Relaxed structures from a DFT study of B on Si's site at the 90° Shockley partial in Si (Fd-3m)

They can include metastable forms and reference structures, such as a clean host or a free molecule. Learned potentials proposed many of the starting structures, and made any amorphous part.

The defect in the dipole's cell (BSi575), relaxed in r2SCAN:
576
Lattice="18.8602 -18.9094 0.0129 21.0645 18.9094 -0.0214 0 0 15.3992" pbc="T T T"
Si 19.638 -16.151 0.017
Si 21.828 -15.349 0.019
Si 15.067 -13.003 0.013
Si 21.738 -12.99 0.013
Si 17.289 -12.206 0.016
Si 23.924 -12.16 0.012
Si 10.549 -9.868 0.016
Si 17.261 -9.838 0.012
Si 23.903 -9.817 0.008
Si 19.487 -9.053 0.011
Si 19.522 -6.69 0.012
Si 26.137 -6.695 0
Si 8.259 -5.885 0.009
Si 15.071 -5.896 0.005
Si 21.75 -5.901 0.008
Si 28.347 -5.922 0.012
Si 28.454 -3.58 0.011
Si 15.171 -3.529 0.005
Si 21.862 -3.541 0.01
Si 3.673 -2.759 0.019
Si 17.446 -2.754 0.005
Si 24.099 -2.755 0
Si 17.742 -0.403 0.014
Si 1.077 0.394 0.027
Si 19.982 0.398 -0.005
Si 20.263 2.749 0.006
Si 34.01 2.683 0.003
Si 7.341 2.792 0.002
Si 13.745 2.897 0.017
Si 29.335 3.428 0.046
Si 22.513 3.542 0.005
Si 36.217 3.539 0.001
Si 15.954 3.611 0.007
Si 29.362 5.825 0.022
Si 16.013 5.949 0.009
Si 22.619 5.902 0.004
Si 31.609 6.64 -0.002
Si 18.226 6.714 0.003
Si 24.864 6.676 0.006
Si 24.893 9.044 0.003
Si 18.244 9.062 0.004
Si 20.454 9.85 -0.001
Si 27.129 9.825 0.014
Si 13.837 9.873 0.007
Si 13.792 12.215 0.008
Si 20.415 12.207 -0.005
Si 27.102 12.202 0.001
Si 16.005 12.951 -0.009
Si 22.626 12.993 -0.006
Si 22.525 15.354 -0.009
Si 3.343 -0.398 0.079
Si 7.629 0.428 0.072
Si 13.351 0.615 0.263
Si 31.136 -0.69 0.611
Si 11.136 0.618 1.255
Si 33.33 -0.623 1.648
Si 11.72 -3.425 1.807
Si 10.579 2.87 1.76
Si 16.318 -16.15 1.938
Si 18.521 -15.348 1.942
Si 18.42 -12.99 1.938
Si 25.025 -12.958 1.923
Si 13.894 -12.259 1.936
Si 20.629 -12.198 1.936
Si 13.893 -9.865 1.929
Si 20.6 -9.84 1.933
Si 27.19 -9.816 1.907
Si 16.132 -9.063 1.939
Si 29.408 -9.087 1.924
Si 9.431 -9.044 1.942
Si 22.809 -9.04 1.933
Si 29.405 -6.767 1.925
Si 16.168 -6.685 1.941
Si 22.842 -6.688 1.932
Si 9.435 -6.639 1.93
Si 18.415 -5.906 1.938
Si 25.059 -5.907 1.923
Si 11.687 -5.824 1.869
Si 25.173 -3.556 1.918
Si 4.828 -3.537 1.948
Si 18.524 -3.54 1.942
Si 33.744 -2.911 1.921
Si 20.777 -2.751 1.931
Si 27.4 -2.792 1.935
Si 14.059 -2.7 1.909
Si 21.053 -0.398 1.914
Si 27.622 -0.435 1.878
Si 23.326 0.388 1.862
Si 37.697 0.397 1.907
Si 23.625 2.739 1.919
Si 4.075 2.76 1.934
Si 16.968 2.76 1.937
Si 32.733 3.373 1.922
Si 19.195 3.547 1.933
Si 25.919 3.486 1.913
Si 6.227 3.608 1.905
Si 12.713 3.735 1.921
Si 32.72 5.791 1.917
Si 19.297 5.904 1.929
Si 25.99 5.864 1.921
Si 12.734 6.044 1.93
Si 21.522 6.696 1.928
Si 8.344 6.771 1.863
Si 14.945 6.76 1.928
Si 28.267 9.026 1.938
Si 14.941 9.094 1.931
Si 21.554 9.058 1.927
Si 23.78 9.844 1.926
Si 17.149 9.853 1.928
Si 17.107 12.195 1.923
Si 23.752 12.21 1.923
Si 19.301 12.99 1.92
Si 25.977 13.005 1.926
Si 19.178 15.341 1.899
Si 21.374 16.139 1.908
Si 21.07 18.5 1.922
Si 31.601 -6.001 2.01
Si 31.557 -3.678 2.013
Si 7.054 -2.708 1.956
Si 14.531 -0.371 2.01
Si 4.475 0.412 2
Si 16.75 0.404 1.962
Si 30.391 2.615 2.018
Si 28.252 6.626 1.96
Si 6.789 -0.341 2.106
Si 29.832 0.295 2.287
Si 11.234 -0.34 3.463
Si 34.241 0.327 3.665
Si 9.469 3.685 3.696
Si 26.093 -9.067 3.839
Si 12.776 -9.034 3.846
Si 26.099 -6.739 3.85
Si 12.793 -6.633 3.825
Si 21.867 -3.547 3.849
Si 24.098 -2.761 3.841
Si 10.658 -2.648 3.754
Si 24.305 -0.405 3.822
Si 36.555 -0.42 3.78
Si 1.096 0.401 3.843
Si 26.523 0.364 3.77
Si 33.982 2.694 3.824
Si 13.685 2.787 3.827
Si 22.527 3.538 3.845
Si 36.205 3.527 3.833
Si 22.63 5.903 3.848
Si 9.45 6.01 3.765
Si 24.878 6.68 3.844
Si 18.233 9.042 3.849
Si 24.91 9.057 3.846
Si 20.407 12.197 3.846
Si 27.145 12.249 3.847
Si 22.616 12.984 3.845
Si 22.503 15.341 3.835
Si 18.096 16.143 3.835
Si 19.643 -16.148 3.867
Si 21.831 -15.344 3.87
Si 15.062 -13.015 3.857
Si 21.733 -12.992 3.862
Si 17.286 -12.216 3.86
Si 23.927 -12.194 3.857
Si 10.548 -9.877 3.862
Si 17.263 -9.849 3.858
Si 23.892 -9.849 3.856
Si 19.489 -9.06 3.857
Si 19.526 -6.698 3.857
Si 28.315 -6.039 3.85
Si 15.055 -5.87 3.864
Si 21.751 -5.903 3.855
Si 8.321 -5.806 3.864
Si 28.339 -3.732 3.861
Si 34.804 -3.614 3.878
Si 15.132 -3.492 3.871
Si 8.307 -3.39 3.855
Si 3.645 -2.769 3.861
Si 17.427 -2.741 3.869
Si 3.329 -0.408 3.869
Si 17.728 -0.389 3.923
Si 13.431 0.428 3.902
Si 20.001 0.396 3.873
Si 20.275 2.749 3.856
Si 26.99 2.692 3.874
Si 7.295 2.892 3.857
Si 15.901 3.563 3.855
Si 29.359 5.805 3.909
Si 15.988 5.919 3.854
Si 31.609 6.626 3.851
Si 18.207 6.691 3.852
Si 11.643 6.778 3.852
Si 11.637 9.097 3.858
Si 13.855 9.825 3.877
Si 20.442 9.839 3.85
Si 27.15 9.856 3.856
Si 13.834 12.146 3.906
Si 16.017 12.954 3.863
Si 30.477 -2.878 3.993
Si 29.33 3.401 3.968
Si 7.701 0.602 4.123
Si 29.915 -0.632 4.512
Si 9.906 0.608 5.124
Si 27.705 -0.617 5.517
Si 10.446 2.852 5.628
Si 11.71 -3.435 5.739
Si 33.413 -0.434 5.707
Si 37.69 0.391 5.7
Si 8.357 6.75 5.715
Si 21.095 18.508 5.741
Si 16.294 -16.158 5.785
Si 18.504 -15.36 5.791
Si 18.41 -12.999 5.789
Si 25.023 -12.944 5.796
Si 13.938 -12.211 5.782
Si 20.62 -12.209 5.788
Si 20.589 -9.851 5.786
Si 13.915 -9.833 5.77
Si 27.196 -9.826 5.761
Si 9.43 -9.053 5.788
Si 22.798 -9.059 5.78
Si 29.402 -9.061 5.795
Si 16.151 -9.049 5.781
Si 16.183 -6.68 5.778
Si 22.823 -6.711 5.783
Si 29.398 -6.739 5.804
Si 9.434 -6.65 5.785
Si 31.604 -5.997 5.844
Si 18.429 -5.904 5.781
Si 25.035 -5.942 5.776
Si 11.681 -5.833 5.763
Si 4.807 -3.553 5.78
Si 25.102 -3.606 5.78
Si 18.545 -3.544 5.78
Si 27.312 -2.898 5.77
Si 20.8 -2.752 5.78
Si 33.7 -2.797 5.784
Si 7.02 -2.711 5.771
Si 14.019 -2.694 5.818
Si 21.074 -0.4 5.791
Si 4.313 0.405 5.822
Si 16.591 0.414 5.846
Si 23.314 0.399 5.772
Si 4.077 2.771 5.783
Si 16.953 2.759 5.785
Si 23.606 2.75 5.78
Si 19.19 3.541 5.776
Si 25.881 3.521 5.78
Si 32.856 3.499 5.784
Si 6.236 3.629 5.801
Si 12.659 3.587 5.755
Si 12.702 5.933 5.763
Si 19.294 5.901 5.777
Si 25.976 5.888 5.779
Si 32.782 5.873 5.773
Si 14.915 6.702 5.785
Si 21.523 6.688 5.773
Si 28.234 6.651 5.807
Si 14.933 9.042 5.801
Si 28.26 9.04 5.786
Si 21.552 9.051 5.774
Si 17.143 9.817 5.777
Si 23.779 9.832 5.772
Si 17.116 12.159 5.774
Si 23.746 12.199 5.768
Si 19.302 12.987 5.771
Si 25.969 12.991 5.77
Si 19.203 15.345 5.765
Si 21.395 16.144 5.766
Si 31.572 -3.675 5.897
Si 6.523 -0.375 5.883
Si 14.268 -0.331 5.947
Si 30.633 2.666 5.886
Si 31.227 0.358 6.168
Si 9.813 -0.373 7.31
Si 26.792 0.324 7.54
Si 10.407 -2.682 7.596
Si 24.467 -0.411 7.641
Si 34.512 0.365 7.599
Si 9.465 3.677 7.588
Si 9.442 6 7.643
Si 19.636 -16.151 7.718
Si 21.827 -15.35 7.719
Si 15.069 -12.999 7.714
Si 21.737 -12.991 7.713
Si 17.291 -12.204 7.716
Si 23.923 -12.161 7.712
Si 10.549 -9.87 7.716
Si 17.263 -9.836 7.712
Si 23.902 -9.818 7.709
Si 12.785 -9.055 7.697
Si 19.489 -9.051 7.711
Si 26.11 -9.035 7.687
Si 12.815 -6.668 7.674
Si 19.524 -6.689 7.712
Si 26.135 -6.695 7.703
Si 8.258 -5.886 7.708
Si 15.071 -5.896 7.704
Si 21.754 -5.9 7.709
Si 28.348 -5.929 7.728
Si 28.394 -3.584 7.738
Si 34.794 -3.633 7.69
Si 8.181 -3.512 7.697
Si 15.172 -3.528 7.703
Si 21.872 -3.54 7.714
Si 3.668 -2.76 7.722
Si 17.447 -2.754 7.703
Si 24.114 -2.755 7.711
Si 17.743 -0.402 7.713
Si 36.721 -0.413 7.66
Si 1.075 0.393 7.729
Si 19.984 0.398 7.695
Si 20.263 2.749 7.705
Si 27.03 2.686 7.668
Si 34.011 2.699 7.714
Si 7.34 2.791 7.701
Si 13.745 2.898 7.717
Si 22.514 3.541 7.704
Si 36.221 3.544 7.703
Si 15.953 3.615 7.71
Si 29.365 5.816 7.723
Si 22.619 5.902 7.703
Si 16.011 5.954 7.716
Si 31.61 6.637 7.699
Si 11.647 6.745 7.684
Si 18.225 6.713 7.704
Si 24.864 6.675 7.705
Si 24.893 9.043 7.702
Si 11.643 9.068 7.694
Si 18.243 9.06 7.708
Si 13.848 9.835 7.728
Si 27.129 9.824 7.711
Si 20.453 9.85 7.7
Si 20.415 12.208 7.699
Si 27.102 12.201 7.7
Si 16.018 12.942 7.689
Si 22.626 12.993 7.696
Si 22.519 15.353 7.698
Si 18.094 16.131 7.691
Si 3.341 -0.4 7.781
Si 7.628 0.427 7.771
Si 29.34 3.415 7.751
Si 13.82 12.167 7.764
Si 30.609 -2.868 7.889
Si 13.351 0.616 7.963
Si 31.14 -0.619 8.358
Si 11.136 0.619 8.955
Si 33.341 -0.617 9.359
Si 11.72 -3.425 9.505
Si 10.579 2.871 9.461
Si 16.318 -16.15 9.642
Si 18.521 -15.348 9.644
Si 18.421 -12.989 9.638
Si 25.025 -12.957 9.623
Si 13.894 -12.258 9.637
Si 20.63 -12.198 9.637
Si 13.893 -9.865 9.629
Si 20.6 -9.84 9.633
Si 27.192 -9.814 9.609
Si 16.132 -9.063 9.638
Si 29.409 -9.084 9.63
Si 9.431 -9.044 9.641
Si 22.81 -9.04 9.635
Si 29.408 -6.764 9.644
Si 16.168 -6.685 9.64
Si 22.843 -6.687 9.634
Si 9.435 -6.639 9.629
Si 18.416 -5.906 9.636
Si 25.06 -5.905 9.63
Si 11.687 -5.825 9.568
Si 25.178 -3.554 9.643
Si 4.828 -3.537 9.648
Si 18.524 -3.54 9.64
Si 33.738 -2.91 9.64
Si 20.777 -2.751 9.63
Si 14.059 -2.7 9.607
Si 21.055 -0.398 9.613
Si 27.629 -0.433 9.587
Si 23.329 0.387 9.564
Si 37.698 0.398 9.617
Si 23.625 2.738 9.618
Si 4.075 2.761 9.633
Si 16.968 2.76 9.637
Si 32.731 3.375 9.634
Si 19.195 3.547 9.633
Si 25.919 3.485 9.616
Si 6.228 3.609 9.605
Si 12.713 3.736 9.622
Si 32.72 5.792 9.621
Si 19.297 5.904 9.63
Si 25.99 5.864 9.62
Si 12.734 6.044 9.634
Si 21.523 6.696 9.628
Si 8.345 6.772 9.563
Si 14.945 6.761 9.642
Si 28.267 9.026 9.636
Si 21.554 9.058 9.627
Si 23.78 9.844 9.625
Si 17.148 9.854 9.632
Si 17.105 12.197 9.635
Si 23.752 12.21 9.624
Si 19.3 12.99 9.625
Si 25.977 13.005 9.625
Si 19.175 15.341 9.632
Si 21.372 16.139 9.623
Si 21.071 18.501 9.626
Si 31.604 -5.996 9.733
Si 27.406 -2.79 9.687
Si 7.054 -2.708 9.656
Si 14.531 -0.371 9.709
Si 4.476 0.412 9.699
Si 16.75 0.404 9.661
Si 30.387 2.619 9.74
Si 28.252 6.626 9.658
Si 14.941 9.095 9.664
Si 6.789 -0.341 9.806
Si 31.557 -3.673 9.866
Si 29.828 0.3 10.046
Si 11.235 -0.341 11.162
Si 34.23 0.314 11.391
Si 9.47 3.688 11.396
Si 26.096 -9.063 11.541
Si 12.776 -9.033 11.546
Si 12.793 -6.632 11.524
Si 10.659 -2.648 11.453
Si 24.308 -0.405 11.525
Si 36.547 -0.42 11.487
Si 1.098 0.402 11.545
Si 26.53 0.361 11.48
Si 33.979 2.686 11.534
Si 13.686 2.786 11.528
Si 22.527 3.538 11.544
Si 36.202 3.524 11.536
Si 22.631 5.904 11.547
Si 9.452 6.014 11.466
Si 24.878 6.68 11.543
Si 24.91 9.058 11.545
Si 20.406 12.197 11.549
Si 27.145 12.25 11.546
Si 22.616 12.984 11.546
Si 22.508 15.342 11.541
Si 19.645 -16.147 11.568
Si 21.833 -15.343 11.569
Si 15.06 -13.016 11.557
Si 21.734 -12.991 11.562
Si 17.284 -12.217 11.56
Si 23.928 -12.192 11.558
Si 10.548 -9.874 11.562
Si 17.262 -9.85 11.558
Si 23.896 -9.848 11.557
Si 19.487 -9.061 11.557
Si 19.524 -6.698 11.556
Si 26.103 -6.737 11.553
Si 28.317 -6.029 11.568
Si 15.055 -5.87 11.563
Si 21.749 -5.904 11.555
Si 8.322 -5.806 11.563
Si 28.409 -3.725 11.596
Si 34.744 -3.602 11.633
Si 15.131 -3.492 11.569
Si 21.859 -3.547 11.552
Si 8.309 -3.39 11.554
Si 3.649 -2.768 11.564
Si 24.087 -2.76 11.55
Si 17.425 -2.741 11.566
Si 3.331 -0.406 11.57
Si 17.727 -0.39 11.621
Si 13.432 0.427 11.601
Si 20 0.396 11.571
Si 20.275 2.749 11.555
Si 26.989 2.692 11.577
Si 7.297 2.895 11.556
Si 15.902 3.56 11.557
Si 29.356 5.817 11.612
Si 15.99 5.914 11.56
Si 31.608 6.631 11.553
Si 18.207 6.692 11.553
Si 11.644 6.784 11.554
Si 18.233 9.044 11.553
Si 11.641 9.104 11.564
Si 20.443 9.839 11.552
Si 13.845 9.868 11.598
Si 27.151 9.856 11.553
Si 16 12.967 11.562
Si 18.053 16.139 11.559
Si 29.325 3.418 11.676
Si 13.804 12.2 11.668
Si 7.702 0.603 11.822
Si 30.588 -2.97 11.954
Si 29.94 -0.688 12.25
Si 9.907 0.608 12.823
Si 27.713 -0.634 13.222
Si 10.446 2.853 13.328
Si 11.71 -3.434 13.439
Si 33.372 -0.496 13.407
Si 37.688 0.391 13.401
Si 8.366 6.768 13.415
Si 21.094 18.509 13.441
Si 16.295 -16.159 13.484
Si 18.505 -15.36 13.491
Si 18.41 -12.999 13.489
Si 25.031 -12.935 13.496
Si 13.938 -12.209 13.482
Si 20.62 -12.209 13.488
Si 20.587 -9.852 13.486
Si 13.915 -9.832 13.469
Si 27.216 -9.803 13.461
Si 22.796 -9.06 13.48
Si 9.43 -9.05 13.488
Si 16.15 -9.048 13.481
Si 29.424 -9.018 13.495
Si 16.182 -6.68 13.478
Si 22.819 -6.713 13.482
Si 29.457 -6.687 13.503
Si 9.434 -6.648 13.485
Si 18.427 -5.905 13.48
Si 25.03 -5.945 13.476
Si 11.681 -5.832 13.463
Si 4.812 -3.553 13.48
Si 25.099 -3.611 13.479
Si 18.538 -3.544 13.48
Si 27.31 -2.914 13.474
Si 33.442 -2.898 13.495
Si 20.79 -2.751 13.479
Si 7.024 -2.71 13.47
Si 14.019 -2.694 13.518
Si 21.071 -0.4 13.49
Si 4.317 0.409 13.521
Si 16.591 0.41 13.545
Si 23.311 0.401 13.471
Si 4.081 2.776 13.482
Si 16.955 2.755 13.484
Si 23.605 2.752 13.48
Si 19.191 3.54 13.476
Si 25.879 3.523 13.48
Si 32.853 3.503 13.484
Si 6.24 3.636 13.5
Si 12.659 3.588 13.454
Si 12.703 5.933 13.463
Si 19.295 5.901 13.477
Si 25.975 5.89 13.479
Si 32.783 5.877 13.473
Si 14.913 6.707 13.484
Si 21.524 6.688 13.473
Si 28.231 6.66 13.508
Si 14.929 9.048 13.5
Si 21.554 9.05 13.473
Si 28.259 9.046 13.486
Si 17.139 9.825 13.477
Si 23.78 9.832 13.472
Si 17.104 12.168 13.473
Si 23.748 12.199 13.468
Si 19.295 12.988 13.471
Si 25.97 12.991 13.469
Si 19.197 15.346 13.464
Si 21.391 16.145 13.465
Si 31.598 -5.716 13.552
B 31.575 -3.676 13.6
Si 6.525 -0.374 13.583
Si 14.268 -0.332 13.647
Si 30.629 2.679 13.586
Si 31.221 0.379 13.874
Si 9.814 -0.372 15.01
Si 26.788 0.322 15.23
Si 34.745 -3.627 15.34
Si 30.718 -2.957 15.335
Si 10.408 -2.681 15.296
Si 24.464 -0.411 15.338
Si 34.496 0.342 15.276
Si 9.466 3.68 15.286
Si 9.444 6.004 15.341
Si 12.785 -9.054 15.396
Si 26.112 -9.033 15.384
Si 12.815 -6.667 15.374
Si 8.183 -3.511 15.398
Si 36.71 -0.415 15.354
Si 27.029 2.686 15.365
Si 11.647 6.75 15.381
Si 11.645 9.073 15.387
Si 18.057 16.129 15.368
